Relaxed point defects in CoGeO3 (C2/c)

Each is one defect in a periodic cell, named by the atoms that it adds and removes. Nearby atoms may have rearranged, and its site needn't be the most stable one. Unless it was free, the lattice is the bulk crystal's, which may come from another functional.

One O vacancy (Co16Ge16O47), relaxed in r2SCAN+U:
79
Lattice="-8.6366 0 -5.0792 1.0016 9.0507 -5.0859 4.0062 18.1014 -20.3435" pbc="T T T"
O -3.122 24.804 -27.379
Co 0.424 25.039 -26.701
Ge -2.541 23.455 -26.468
O -0.822 23.433 -26.133
Co -0.133 23.421 -24.16
Ge -3.086 21.525 -24.077
O -1.35 21.784 -23.578
O -1.563 18.711 -23.384
O 3.263 23.217 -23.381
O 0.713 20.307 -22.284
O -4.138 18.894 -22.242
Ge -2.439 18.935 -21.823
Co 4.222 20.568 -21.66
Ge 1.318 18.953 -21.422
O 3.036 18.971 -21.008
O -1.831 20.277 -20.943
O -2.064 17.477 -20.833
O 2.784 21.991 -20.848
O 0.445 18.694 -19.872
O -4.391 14.165 -19.838
O 0.179 15.865 -19.747
O -4.638 17.279 -19.663
Ge -2.937 17.244 -19.273
Co -5.836 15.624 -19.082
Co 3.713 18.865 -19.078
Ge 0.791 17.221 -18.891
O 2.498 17.245 -18.505
O 2.546 20.405 -18.457
O -2.326 15.903 -18.398
O -4.908 12.909 -17.318
O -0.071 17.48 -17.333
O -5.116 15.757 -17.198
O -0.321 14.383 -17.122
Ge 1.378 14.413 -16.744
Co -1.608 12.732 -16.561
Co -6.35 11.493 -16.545
Co -1.568 15.994 -16.531
Co 3.251 17.237 -16.54
Ge -4.514 14.363 -16.377
O -2.814 14.383 -15.948
O 1.985 15.759 -15.865
O -5.627 11.362 -14.65
O -0.813 12.733 -14.593
Ge 0.886 12.713 -14.203
Co -2.069 11.132 -13.993
Co -2.071 14.397 -13.999
Ge -5.026 12.726 -13.788
O -3.321 12.742 -13.402
O -3.574 9.66 -13.201
O 1.255 14.164 -13.21
O -1.305 11.244 -12.123
O -6.156 9.914 -11.987
Ge -4.437 9.894 -11.644
Co -7.37 8.193 -11.452
Ge -0.687 9.889 -11.262
O 1.018 9.869 -10.885
O -3.86 11.251 -10.765
O -4.068 8.429 -10.666
O 0.752 12.955 -10.667
O -6.386 5.132 -9.694
O -1.563 9.652 -9.707
O -1.803 6.841 -9.572
O -6.639 8.256 -9.485
Ge -4.93 8.19 -9.105
Co -7.871 6.588 -8.91
Co 1.752 9.879 -8.915
Ge -1.178 8.196 -8.717
O 0.524 8.216 -8.323
O -4.327 6.843 -8.235
O -6.915 3.885 -7.135
O -2.04 8.44 -7.149
O -2.325 5.34 -6.957
Ge -0.622 5.364 -6.57
Co -3.58 3.684 -6.364
O -0.009 6.72 -5.702
O -2.835 3.693 -4.416
Ge -1.137 3.669 -4.034
Co -4.089 2.107 -3.803
O -0.53 2.305 -3.172
